Relaxed point defects in CuPd3Zr4Pb4 (P-43m)

Each is one defect in a periodic cell, named by the atoms that it adds and removes. Nearby atoms may have rearranged, and its site needn't be the most stable one. Unless it was free, the lattice is the bulk crystal's, which may come from another functional.

One Zr vacancy (Cu4Pb16Pd12Zr15), relaxed in r2SCAN:
47
Lattice="6.4078 -6.4078 -6.4078 6.4078 6.4078 -6.4078 6.4078 6.4078 6.4078" pbc="T T T"
Zr 8.035 -1.618 -8.001
Pb 7.982 1.575 -7.982
Zr 11.222 1.627 -8.026
Cu 6.428 -0.001 -6.387
Pd 9.591 3.208 -6.39
Pb 4.953 -4.827 -4.827
Pb 7.982 -1.698 -4.833
Zr 4.815 -1.618 -4.78
Pb 4.834 1.575 -4.833
Zr 8.017 1.605 -4.799
Pb 11.242 1.574 -4.833
Zr 11.198 4.815 -4.78
Pb 14.391 4.834 -4.833
Pb 7.989 4.953 -4.827
Pd 9.596 -0.003 -3.22
Pd 6.425 3.208 -3.225
Pd 12.833 3.183 -3.2
Pd 16.024 6.425 -3.225
Pd 6.317 -3.119 -3.119
Pd 9.697 6.317 -3.119
Pb 7.982 7.982 -1.698
Zr 8.004 -1.62 -1.62
Zr 4.79 1.627 -1.593
Pb 7.983 1.574 -1.574
Zr 11.227 1.586 -1.589
Zr 8.035 4.815 -1.618
Pb 4.879 4.879 -1.613
Zr 11.196 8.004 -1.62
Pb 4.795 -1.529 -1.529
Pb 1.581 1.581 -1.454
Pb 11.286 4.795 -1.529
Pd 3.289 3.289 -0.091
Cu 6.407 0.021 0.021
Pd 9.616 3.183 0.018
Cu 6.428 6.428 -0.001
Pd 9.596 9.596 -0.003
Pb 4.71 1.575 1.575
Zr 8.013 1.609 1.609
Zr 4.788 4.788 1.596
Pb 7.982 4.834 1.575
Zr 8.017 8.017 1.605
Zr 11.227 11.227 1.586
Pd 6.404 3.188 3.188
Pd 9.591 6.425 3.208
Pb 4.812 4.812 4.812
Zr 7.994 4.819 4.819
Cu 6.365 6.365 6.365
